Relaxed structures: P4/mbm Nb3B2(110) on Fddd TiGe2(010)

3 cells of Nb3B2(110) on 4 of TiGe2(010), with [1-10] along [001]; the film is strained by +1.7% and −0.2% in the plane and −0.2% along its normal. The learned potential PET-MAD placed the film on the substrate, for up to three pairs of terminations. DFT then relaxed up to 6 Å on each side of the interface, with the rest of the substrate held and the rest of the film rigid, and the same atoms of each slab alone.

The interface (36 B, 48 Ge, 54 Nb and 24 Ti atoms), relaxed in r2SCAN+rVV10:
162
Lattice="0 8.7395 0 -10.0313 0 0 0 0 40.32" pbc="T T F"
Ge -6.258 2.191 7.437
Ge -1.242 2.191 7.437
Ge -8.766 6.561 7.437
Ge -3.75 6.561 7.437
Ti -10.025 0.001 8.151
Ti -5.01 0.001 8.151
Ti -7.518 4.371 8.151
Ti -2.502 4.371 8.151
Ge -8.768 2.184 8.648
Ge -3.752 2.184 8.648
Ge -6.26 6.554 8.648
Ge -1.245 6.554 8.648
Ge -10.027 4.365 9.258
Ge -5.012 4.365 9.258
Ge -7.52 8.735 9.258
Ge -2.504 8.735 9.258
Ti -6.27 2.184 10.206
Ti -1.254 2.184 10.206
Ti -8.778 6.554 10.206
Ti -3.762 6.554 10.206
Ge -10.029 0 10.878
Ge -5.013 0 10.878
Ge -7.521 4.37 10.878
Ge -2.506 4.37 10.878
Ge -8.78 2.185 11.519
Ge -3.764 2.185 11.519
Ge -6.272 6.555 11.519
Ge -1.256 6.555 11.519
Ti -7.524 0.002 12.244
Ti -2.508 0.002 12.244
Ti -5.016 4.372 12.244
Ti 0 4.372 12.244
Ge -6.27 2.185 12.977
Ge -1.254 2.185 12.977
Ge -8.777 6.555 12.977
Ge -3.762 6.555 12.977
Ge -5.016 0 13.707
Ge 0 0 13.707
Ge -7.524 4.37 13.707
Ge -2.508 4.37 13.707
Ti -8.774 2.159 14.388
Ti -3.766 2.177 14.437
Ti -6.268 6.57 14.424
Ti -1.25 6.56 14.469
Ge -5.058 4.346 15.113
Ge -9.988 4.351 15.054
Ge -7.558 8.72 15.129
Ge -2.451 0.064 15.162
Ge -3.742 6.626 15.83
Ge -6.448 2.123 15.992
Ge -1.079 2.207 15.996
Ge -8.783 6.555 15.951
Ti -10.003 8.715 16.445
Ti -5.021 0.028 16.588
Ti -2.487 4.435 16.582
Ti -7.586 4.312 16.746
Ge -3.674 2.253 17.114
Ge -6.3 6.512 17.148
Ge -1.419 6.73 17.353
Ge -0.083 4.493 17.654
Ge -4.976 4.407 17.86
Ti -3.954 6.752 18.614
Ti -5.966 2.122 18.723
Ti -1.359 2.413 18.81
Ti -8.628 6.381 18.784
Ge -6.671 8.293 18.817
Ge -3.455 0.589 18.872
Ge -8.593 2.178 18.968
Ge -0.223 8.552 18.96
Ge -6.971 4.44 19.661
Ge -3.032 4.512 19.653
Ge -0.143 4.507 20.04
Nb -8.367 0.068 20.951
Nb -5.09 0.099 20.951
Nb -1.839 0.126 20.982
Nb -3.439 2.272 21.246
Nb -6.748 6.678 21.233
Nb -6.822 2.248 21.346
Nb -0.046 2.171 21.326
Nb -0.113 6.79 21.293
Nb -3.395 6.702 21.353
Nb -5.098 4.466 22.012
Nb -8.45 4.496 22.104
Nb -1.749 4.453 22.134
B -6.759 0.092 22.695
B -3.453 0.108 22.715
B -0.084 0.099 22.705
B -3.445 3.521 23.541
B -6.757 3.552 23.54
B -6.762 5.418 23.528
Nb -8.447 1.667 23.589
Nb -5.094 1.668 23.589
Nb -1.773 1.665 23.602
B -0.079 3.533 23.562
B -3.444 5.385 23.554
B -0.085 5.416 23.559
Nb -8.437 7.28 23.588
Nb -5.113 7.268 23.583
Nb -1.753 7.273 23.595
B -6.771 0.1 24.515
B -3.438 0.095 24.525
B -0.085 0.097 24.523
Nb -8.441 4.471 25.147
Nb -5.104 4.469 25.13
Nb -1.76 4.468 25.152
Nb -6.772 2.295 25.758
Nb -3.433 2.288 25.762
Nb -0.086 2.293 25.762
Nb -6.774 6.648 25.757
Nb -3.435 6.642 25.761
Nb -0.085 6.645 25.762
Nb -8.447 0.098 26.389
Nb -5.103 0.098 26.389
Nb -1.759 0.098 26.389
B -6.775 4.467 27.024
B -3.431 4.467 27.024
B -0.088 4.467 27.024
B -6.775 1.022 27.949
B -3.431 1.022 27.949
B -0.088 1.022 27.949
Nb -8.447 2.908 27.949
Nb -5.103 2.908 27.949
Nb -1.759 2.908 27.949
Nb -8.447 6.027 27.949
Nb -5.103 6.027 27.949
Nb -1.759 6.027 27.949
B -6.775 7.913 27.949
B -3.431 7.913 27.949
B -0.088 7.913 27.949
B -6.776 4.468 28.852
B -3.432 4.468 28.852
B -0.088 4.468 28.852
Nb -8.446 0.098 29.512
Nb -5.103 0.098 29.512
Nb -1.759 0.098 29.512
Nb -6.774 2.262 30.151
Nb -3.43 2.262 30.151
Nb -0.086 2.262 30.151
Nb -6.774 6.672 30.151
Nb -3.43 6.672 30.151
Nb -0.086 6.672 30.151
Nb -8.445 4.467 30.766
Nb -5.101 4.467 30.766
Nb -1.758 4.467 30.766
B -6.775 0.097 31.284
B -3.432 0.097 31.284
B -0.088 0.097 31.284
B -6.774 3.601 32.133
B -3.43 3.601 32.133
B -0.086 3.601 32.133
B -6.774 5.34 32.134
B -3.43 5.34 32.134
B -0.086 5.34 32.134
Nb -8.445 1.591 32.353
Nb -5.102 1.591 32.353
Nb -1.758 1.591 32.353
Nb -8.443 7.343 32.352
Nb -5.099 7.343 32.352
Nb -1.756 7.343 32.352
B -6.772 0.1 32.981
B -3.428 0.1 32.981
B -0.084 0.1 32.981

The strained slab of P4/mbm Nb3B2(110) alone (36 B and 54 Nb atoms), relaxed in r2SCAN+rVV10:
90
Lattice="0 8.7395 0 -10.0313 0 0 0 0 25.6" pbc="T T F"
Nb -8.461 0.076 6.788
Nb -5.117 0.076 6.787
Nb -1.773 0.076 6.788
Nb -6.789 2.204 7.141
Nb -3.445 2.204 7.141
Nb -0.101 2.204 7.141
Nb -6.789 6.688 7.141
Nb -3.445 6.688 7.141
Nb -0.102 6.688 7.141
Nb -8.461 4.446 7.933
Nb -5.117 4.446 7.933
Nb -1.773 4.446 7.933
B -6.789 0.076 8.498
B -3.445 0.076 8.498
B -0.102 0.076 8.499
Nb -8.461 1.636 9.401
Nb -5.117 1.636 9.401
Nb -1.773 1.636 9.401
B -6.789 3.507 9.358
B -3.445 3.507 9.358
B -0.102 3.507 9.358
B -6.789 5.385 9.358
B -3.445 5.385 9.358
B -0.102 5.385 9.358
Nb -8.461 7.256 9.401
Nb -5.117 7.256 9.401
Nb -1.773 7.256 9.401
B -6.789 0.076 10.343
B -3.445 0.076 10.343
B -0.101 0.076 10.342
Nb -8.461 4.446 10.96
Nb -5.117 4.446 10.959
Nb -1.773 4.446 10.96
Nb -6.789 2.275 11.579
Nb -3.445 2.275 11.579
Nb -0.102 2.275 11.579
Nb -6.789 6.617 11.579
Nb -3.445 6.617 11.579
Nb -0.102 6.617 11.579
Nb -8.461 0.076 12.203
Nb -5.117 0.076 12.203
Nb -1.773 0.076 12.203
B -6.789 4.446 12.839
B -3.445 4.446 12.839
B -0.102 4.446 12.839
B -6.789 1 13.763
B -3.445 1 13.763
B -0.102 1 13.763
Nb -8.461 2.886 13.763
Nb -5.117 2.886 13.763
Nb -1.773 2.886 13.763
Nb -8.461 6.005 13.763
Nb -5.117 6.005 13.763
Nb -1.773 6.005 13.763
B -6.789 7.891 13.763
B -3.445 7.891 13.763
B -0.102 7.891 13.763
B -6.79 4.446 14.666
B -3.446 4.446 14.666
B -0.102 4.446 14.666
Nb -8.46 0.076 15.326
Nb -5.117 0.076 15.326
Nb -1.773 0.076 15.326
Nb -6.787 2.241 15.965
Nb -3.444 2.241 15.965
Nb -0.1 2.241 15.965
Nb -6.787 6.651 15.965
Nb -3.444 6.651 15.965
Nb -0.1 6.651 15.965
Nb -8.459 4.445 16.581
Nb -5.115 4.445 16.581
Nb -1.772 4.445 16.581
B -6.789 0.076 17.099
B -3.446 0.076 17.099
B -0.102 0.076 17.099
B -6.788 3.579 17.948
B -3.444 3.579 17.948
B -0.1 3.579 17.948
B -6.788 5.319 17.948
B -3.444 5.319 17.948
B -0.1 5.319 17.948
Nb -8.459 1.57 18.168
Nb -5.115 1.57 18.168
Nb -1.772 1.57 18.168
Nb -8.457 7.321 18.167
Nb -5.113 7.321 18.167
Nb -1.77 7.321 18.167
B -6.786 0.078 18.795
B -3.442 0.078 18.795
B -0.098 0.078 18.795

The interface (36 B, 48 Ge, 54 Nb and 24 Ti atoms), relaxed in r2SCAN+rVV10:
162
Lattice="0 8.7395 0 -10.0313 0 0 0 0 40.32" pbc="T T F"
Ge -6.258 2.191 7.318
Ge -1.242 2.191 7.318
Ge -8.766 6.561 7.318
Ge -3.75 6.561 7.318
Ti -10.025 0.001 8.032
Ti -5.01 0.001 8.032
Ti -7.518 4.371 8.032
Ti -2.502 4.371 8.032
Ge -8.768 2.184 8.529
Ge -3.752 2.184 8.529
Ge -6.26 6.554 8.529
Ge -1.245 6.554 8.529
Ge -10.027 4.365 9.139
Ge -5.012 4.365 9.139
Ge -7.52 8.735 9.139
Ge -2.504 8.735 9.139
Ti -6.27 2.184 10.087
Ti -1.254 2.184 10.087
Ti -8.778 6.554 10.087
Ti -3.762 6.554 10.087
Ge -10.029 0 10.759
Ge -5.013 0 10.759
Ge -7.521 4.37 10.759
Ge -2.506 4.37 10.759
Ge -8.78 2.185 11.4
Ge -3.764 2.185 11.4
Ge -6.272 6.555 11.4
Ge -1.256 6.555 11.4
Ti -7.524 0.002 12.124
Ti -2.508 0.002 12.124
Ti -5.016 4.372 12.124
Ti 0 4.372 12.124
Ge -6.27 2.185 12.858
Ge -1.254 2.185 12.858
Ge -8.777 6.555 12.858
Ge -3.762 6.555 12.858
Ge -5.016 0 13.587
Ge 0 0 13.587
Ge -7.524 4.37 13.587
Ge -2.508 4.37 13.587
Ti -8.785 2.187 14.235
Ti -3.765 2.185 14.263
Ti -6.294 6.588 14.316
Ti -1.239 6.55 14.381
Ge -7.587 0.018 15.056
Ge -2.487 0.009 15.073
Ge -10.008 4.334 15.095
Ge -5.048 4.39 15.064
Ge -8.785 6.551 15.633
Ge -1.114 2.095 15.745
Ge -6.414 2.245 15.695
Ge -3.748 6.58 15.827
Ti -5.114 0.048 16.337
Ti -2.418 4.412 16.424
Ti -7.582 4.353 16.57
Ti -9.935 8.675 16.663
Ge -3.807 2.342 16.837
Ge -5.936 6.372 17.337
Ge -1.433 6.739 17.494
Ge -0.147 4.35 17.802
Ge -7.373 8.562 17.761
Ti -8.559 6.281 18.197
Ti -6.059 2.021 18.33
Ge -3.591 0.444 18.373
Ti -1.513 2.157 18.391
Ge -8.903 1.992 18.465
Ge -4.272 3.885 18.794
Ge -7.256 4.058 19.2
Ti -3.652 6.309 19.388
Nb -5.445 8.433 20.018
Nb -1.881 8.378 20.034
Ge -0.275 6.222 20.116
Nb -8.738 8.446 20.109
Ge -6.994 6.34 20.202
Ge -2.023 3.899 20.32
Nb -3.758 1.879 20.806
Nb -7.11 1.946 20.936
Nb -0.341 1.908 20.931
B -5.299 6.304 21.436
B -2.072 6.322 21.409
B -8.712 6.305 21.608
B -5.395 0.953 22.269
B -2.055 0.953 22.256
B -5.377 2.783 22.34
Nb -7.062 4.671 22.295
Nb -3.74 4.708 22.262
Nb -3.709 7.838 22.283
B -8.729 0.944 22.354
B -8.746 2.787 22.42
B -2.061 2.775 22.37
Nb -0.342 4.691 22.365
Nb -0.354 7.839 22.382
Nb -7.052 7.868 22.396
B -5.382 6.245 23.241
B -2.052 6.215 23.229
B -8.717 6.239 23.343
Nb -7.048 1.875 23.936
Nb -3.72 1.868 23.897
Nb -0.379 1.867 23.939
Nb -8.726 4.053 24.512
Nb -5.385 4.059 24.482
Nb -2.055 4.059 24.485
Nb -8.727 8.445 24.548
Nb -5.373 8.434 24.513
Nb -2.058 8.426 24.503
Nb -7.048 6.24 25.143
Nb -3.717 6.237 25.117
Nb -0.38 6.24 25.147
B -8.732 1.884 25.79
B -5.384 1.883 25.781
B -2.048 1.883 25.779
Nb -7.059 0.311 26.698
Nb -3.716 0.311 26.698
Nb -0.372 0.311 26.698
Nb -7.059 3.43 26.698
Nb -3.716 3.43 26.698
Nb -0.372 3.43 26.698
B -8.731 5.316 26.698
B -5.388 5.316 26.698
B -2.044 5.316 26.698
B -8.731 7.164 26.698
B -5.388 7.164 26.698
B -2.044 7.164 26.698
B -8.731 1.87 27.623
B -5.388 1.87 27.623
B -2.044 1.87 27.623
Nb -7.059 6.228 28.241
Nb -3.716 6.228 28.241
Nb -0.372 6.228 28.241
Nb -8.731 8.429 28.842
Nb -5.388 8.429 28.842
Nb -2.044 8.429 28.842
Nb -8.73 4.059 28.923
Nb -5.386 4.059 28.923
Nb -2.043 4.059 28.923
Nb -7.059 1.864 29.489
Nb -3.715 1.864 29.489
Nb -0.371 1.864 29.489
B -8.73 6.219 30.061
B -5.387 6.219 30.061
B -2.043 6.219 30.061
B -8.732 0.935 31.041
B -5.388 0.935 31.041
B -2.045 0.935 31.041
Nb -7.057 7.826 30.975
Nb -3.713 7.826 30.975
Nb -0.369 7.826 30.975
B -8.732 2.764 31.05
B -5.388 2.764 31.05
B -2.044 2.764 31.05
Nb -7.057 4.791 31.121
Nb -3.713 4.791 31.121
Nb -0.369 4.791 31.121
B -8.73 6.335 31.789
B -5.387 6.335 31.789
B -2.043 6.335 31.789
Nb -7.059 1.784 32.463
Nb -3.716 1.784 32.463
Nb -0.372 1.784 32.463
Nb -8.731 8.408 33.094
Nb -5.387 8.408 33.094
Nb -2.043 8.408 33.094

The strained slab of P4/mbm Nb3B2(110) alone (36 B and 54 Nb atoms), relaxed in r2SCAN+rVV10:
90
Lattice="0 8.7395 0 -10.0313 0 0 0 0 25.92" pbc="T T F"
Nb -8.746 8.477 6.498
Nb -5.402 8.479 6.498
Nb -2.057 8.479 6.498
Nb -7.073 1.786 7.16
Nb -3.73 1.786 7.16
Nb -0.386 1.787 7.16
B -8.745 6.364 7.88
B -5.402 6.364 7.88
B -2.058 6.364 7.88
B -8.745 2.797 8.549
B -5.402 2.797 8.549
B -2.058 2.797 8.549
Nb -7.074 4.812 8.542
Nb -3.73 4.812 8.542
Nb -0.386 4.812 8.542
B -8.745 0.956 8.582
B -5.402 0.956 8.582
B -2.058 0.956 8.582
Nb -7.073 7.847 8.634
Nb -3.73 7.847 8.634
Nb -0.386 7.847 8.635
B -8.745 6.264 9.615
B -5.402 6.264 9.615
B -2.058 6.264 9.615
Nb -7.074 1.899 10.164
Nb -3.73 1.899 10.164
Nb -0.386 1.899 10.164
Nb -8.745 4.069 10.721
Nb -5.402 4.069 10.721
Nb -2.058 4.069 10.721
Nb -8.745 8.462 10.798
Nb -5.402 8.462 10.798
Nb -2.058 8.462 10.798
Nb -7.074 6.245 11.417
Nb -3.73 6.245 11.417
Nb -0.386 6.245 11.417
B -8.745 1.905 12.04
B -5.402 1.905 12.04
B -2.058 1.905 12.04
Nb -7.074 0.325 12.96
Nb -3.73 0.325 12.96
Nb -0.386 0.325 12.96
Nb -7.073 3.444 12.96
Nb -3.73 3.444 12.96
Nb -0.386 3.444 12.96
B -8.745 5.33 12.96
B -5.402 5.33 12.96
B -2.058 5.33 12.96
B -8.745 7.178 12.96
B -5.402 7.178 12.96
B -2.058 7.178 12.96
B -8.745 1.884 13.884
B -5.402 1.884 13.884
B -2.058 1.884 13.884
Nb -7.074 6.242 14.502
Nb -3.73 6.242 14.502
Nb -0.386 6.242 14.502
Nb -8.745 8.443 15.104
Nb -5.402 8.443 15.104
Nb -2.058 8.443 15.104
Nb -8.744 4.073 15.184
Nb -5.401 4.073 15.184
Nb -2.057 4.073 15.184
Nb -7.073 1.878 15.75
Nb -3.729 1.878 15.75
Nb -0.385 1.878 15.75
B -8.745 6.233 16.323
B -5.401 6.233 16.323
B -2.057 6.233 16.323
Nb -7.071 7.84 17.237
Nb -3.727 7.84 17.237
Nb -0.384 7.84 17.237
B -8.746 0.949 17.303
B -5.402 0.949 17.303
B -2.059 0.949 17.303
B -8.746 2.778 17.312
B -5.402 2.778 17.312
B -2.058 2.778 17.312
Nb -7.071 4.805 17.383
Nb -3.727 4.805 17.383
Nb -0.383 4.805 17.383
B -8.745 6.349 18.051
B -5.401 6.349 18.051
B -2.057 6.349 18.051
Nb -7.073 1.798 18.724
Nb -3.73 1.798 18.724
Nb -0.386 1.798 18.724
Nb -8.745 8.421 19.355
Nb -5.401 8.421 19.355
Nb -2.058 8.421 19.355

The interface (36 B, 48 Ge, 54 Nb and 24 Ti atoms), relaxed in r2SCAN+rVV10:
162
Lattice="0 8.7395 0 -10.0313 0 0 0 0 38.4" pbc="T T F"
Ge -6.258 2.191 6.736
Ge -1.242 2.191 6.736
Ge -8.766 6.561 6.736
Ge -3.75 6.561 6.736
Ti -10.025 0.001 7.451
Ti -5.01 0.001 7.451
Ti -7.518 4.371 7.451
Ti -2.502 4.371 7.451
Ge -8.768 2.184 7.947
Ge -3.752 2.184 7.947
Ge -6.26 6.554 7.947
Ge -1.245 6.554 7.947
Ge -10.027 4.365 8.558
Ge -5.012 4.365 8.558
Ge -7.52 8.735 8.558
Ge -2.504 8.735 8.558
Ti -6.27 2.184 9.505
Ti -1.254 2.184 9.505
Ti -8.778 6.554 9.505
Ti -3.762 6.554 9.505
Ge -10.029 0 10.178
Ge -5.013 0 10.178
Ge -7.521 4.37 10.178
Ge -2.506 4.37 10.178
Ge -8.78 2.185 10.819
Ge -3.764 2.185 10.819
Ge -6.272 6.555 10.819
Ge -1.256 6.555 10.819
Ti -7.524 0.002 11.543
Ti -2.508 0.002 11.543
Ti -5.016 4.372 11.543
Ti 0 4.372 11.543
Ge -6.27 2.185 12.277
Ge -1.254 2.185 12.277
Ge -8.777 6.555 12.277
Ge -3.762 6.555 12.277
Ge -5.016 0 13.006
Ge 0 0 13.006
Ge -7.524 4.37 13.006
Ge -2.508 4.37 13.006
Ti -8.778 2.185 13.807
Ti -3.76 2.186 13.783
Ti -6.272 6.537 13.771
Ti -1.25 6.558 13.765
Ge -7.5 8.737 14.379
Ge -0.041 4.348 14.459
Ge -5.015 4.377 14.462
Ge -2.52 8.711 14.456
Ge -6.238 2.212 15.126
Ge -8.787 6.53 15.099
Ge -1.312 2.121 15.163
Ge -3.784 6.54 15.208
Ti -7.543 4.362 15.833
Ti -2.5 4.369 15.777
Ti -9.984 8.732 15.816
Ti -5.019 8.724 15.809
Ge -8.801 2.19 16.641
Ge -3.841 2.182 16.647
Ge -1.401 6.759 16.606
Ge -6.154 6.37 16.686
Ge -7.277 8.635 17.067
Ge -0.432 4.553 17.291
Ti -8.788 6.56 17.789
Ti -3.77 6.44 17.927
Ge -5.404 4.121 18.272
Ge -2.193 0.012 18.378
Ge -2.722 3.887 18.366
Ge -8.425 4.116 18.45
Ge -5.041 0.156 18.456
Ge -9.149 0.272 18.506
Ti -7.049 2.107 18.937
Ti -0.573 2.259 18.91
B -5.431 6.709 19.605
B -2.159 6.714 19.627
B -8.821 6.627 19.861
Nb -0.472 5.079 20.323
B -8.819 1.358 20.44
B -5.424 1.354 20.42
B -8.824 3.114 20.409
B -2.187 3.109 20.388
Nb -3.854 5.121 20.409
Nb -7.142 8.157 20.373
B -2.135 1.342 20.5
B -5.48 3.124 20.45
Nb -7.089 5.091 20.454
Nb -0.5 8.146 20.511
Nb -3.766 8.164 20.559
B -2.122 6.585 21.389
B -5.479 6.651 21.375
B -8.818 6.617 21.501
Nb -7.151 2.246 21.975
Nb -3.805 2.251 22.003
Nb -0.458 2.263 21.972
Nb -8.814 0.079 22.594
Nb -5.487 0.076 22.607
Nb -2.127 0.071 22.642
Nb -8.823 4.421 22.559
Nb -5.475 4.432 22.598
Nb -2.124 4.425 22.568
Nb -7.136 6.616 23.235
Nb -0.468 6.613 23.238
Nb -3.803 6.61 23.253
B -5.478 2.249 23.868
B -8.82 2.252 23.859
B -2.13 2.256 23.868
Nb -7.149 0.692 24.783
Nb -3.804 0.692 24.795
Nb -0.459 0.695 24.787
Nb -7.147 3.802 24.783
Nb -3.804 3.804 24.785
Nb -0.459 3.806 24.779
B -8.819 5.687 24.776
B -5.473 5.691 24.788
B -2.133 5.681 24.781
B -8.818 7.54 24.778
B -5.473 7.543 24.786
B -2.134 7.529 24.793
B -8.819 2.249 25.714
B -5.476 2.249 25.714
B -2.132 2.249 25.714
Nb -7.147 6.619 26.349
Nb -3.804 6.619 26.349
Nb -0.46 6.619 26.349
Nb -8.819 0.068 26.963
Nb -5.476 0.068 26.963
Nb -2.132 0.068 26.963
Nb -8.819 4.43 26.964
Nb -5.475 4.43 26.964
Nb -2.131 4.43 26.964
Nb -7.147 2.25 27.584
Nb -3.804 2.25 27.584
Nb -0.46 2.25 27.584
B -8.819 6.618 28.203
B -5.476 6.618 28.203
B -2.132 6.618 28.203
Nb -7.146 5.062 29.124
Nb -3.802 5.062 29.124
Nb -0.459 5.062 29.124
Nb -7.146 8.177 29.122
Nb -3.802 8.177 29.122
Nb -0.458 8.177 29.122
B -8.82 1.314 29.172
B -5.477 1.314 29.172
B -2.133 1.314 29.172
B -8.82 3.184 29.172
B -5.476 3.184 29.172
B -2.133 3.184 29.172
B -8.819 6.62 30.041
B -5.475 6.62 30.041
B -2.132 6.62 30.041
Nb -7.148 2.25 30.59
Nb -3.804 2.25 30.59
Nb -0.461 2.25 30.59
Nb -8.818 0.044 31.399
Nb -5.474 0.044 31.399
Nb -2.131 0.044 31.399
Nb -8.819 4.464 31.402
Nb -5.475 4.464 31.402
Nb -2.131 4.464 31.402
Nb -7.145 6.622 31.748
Nb -3.801 6.622 31.748
Nb -0.457 6.622 31.748

The strained slab of P4/mbm Nb3B2(110) alone (36 B and 54 Nb atoms), relaxed in r2SCAN+rVV10:
90
Lattice="0 8.7395 0 -10.0313 0 0 0 0 25.6" pbc="T T F"
B -8.834 6.582 6.785
B -5.49 6.582 6.785
B -2.146 6.582 6.785
Nb -7.162 5.103 7.458
Nb -3.818 5.103 7.458
Nb -0.474 5.103 7.458
Nb -7.162 8.062 7.458
Nb -3.818 8.062 7.458
Nb -0.475 8.062 7.458
B -8.834 1.357 7.652
B -5.49 1.357 7.652
B -2.146 1.357 7.652
B -8.834 3.068 7.652
B -5.49 3.068 7.652
B -2.146 3.068 7.652
B -8.834 6.582 8.513
B -5.49 6.582 8.513
B -2.147 6.582 8.513
Nb -7.162 2.212 8.98
Nb -3.818 2.212 8.98
Nb -0.474 2.212 8.98
Nb -8.834 0.016 9.63
Nb -5.49 0.016 9.63
Nb -2.147 0.016 9.63
Nb -8.834 4.408 9.63
Nb -5.49 4.408 9.63
Nb -2.147 4.408 9.63
Nb -7.162 6.582 10.281
Nb -3.818 6.582 10.281
Nb -0.475 6.582 10.281
B -8.834 2.212 10.933
B -5.49 2.212 10.933
B -2.147 2.212 10.933
Nb -7.162 0.652 11.824
Nb -3.818 0.652 11.824
Nb -0.475 0.652 11.824
Nb -7.162 3.772 11.824
Nb -3.818 3.772 11.824
Nb -0.475 3.772 11.824
B -8.834 5.655 11.83
B -5.49 5.655 11.83
B -2.147 5.655 11.83
B -8.834 7.509 11.83
B -5.49 7.509 11.83
B -2.147 7.509 11.83
B -8.834 2.212 12.757
B -5.49 2.212 12.757
B -2.147 2.212 12.757
Nb -7.162 6.582 13.393
Nb -3.818 6.582 13.393
Nb -0.475 6.582 13.393
Nb -8.834 0.031 14.007
Nb -5.49 0.031 14.007
Nb -2.147 0.031 14.007
Nb -8.834 4.393 14.007
Nb -5.49 4.393 14.007
Nb -2.146 4.393 14.007
Nb -7.162 2.213 14.627
Nb -3.818 2.213 14.627
Nb -0.475 2.213 14.627
B -8.834 6.582 15.247
B -5.491 6.582 15.247
B -2.147 6.582 15.247
B -8.835 1.278 16.216
B -5.491 1.278 16.216
B -2.148 1.278 16.216
B -8.835 3.147 16.215
B -5.491 3.147 16.215
B -2.147 3.147 16.215
Nb -7.161 5.026 16.167
Nb -3.817 5.026 16.167
Nb -0.473 5.026 16.167
Nb -7.161 8.14 16.165
Nb -3.817 8.14 16.165
Nb -0.473 8.14 16.165
B -8.834 6.583 17.085
B -5.49 6.583 17.085
B -2.147 6.583 17.085
Nb -7.163 2.214 17.634
Nb -3.819 2.214 17.634
Nb -0.476 2.214 17.634
Nb -8.833 0.007 18.443
Nb -5.489 0.007 18.443
Nb -2.146 0.007 18.443
Nb -8.834 4.427 18.445
Nb -5.49 4.427 18.445
Nb -2.146 4.427 18.445
Nb -7.16 6.585 18.791
Nb -3.816 6.585 18.791
Nb -0.472 6.585 18.791
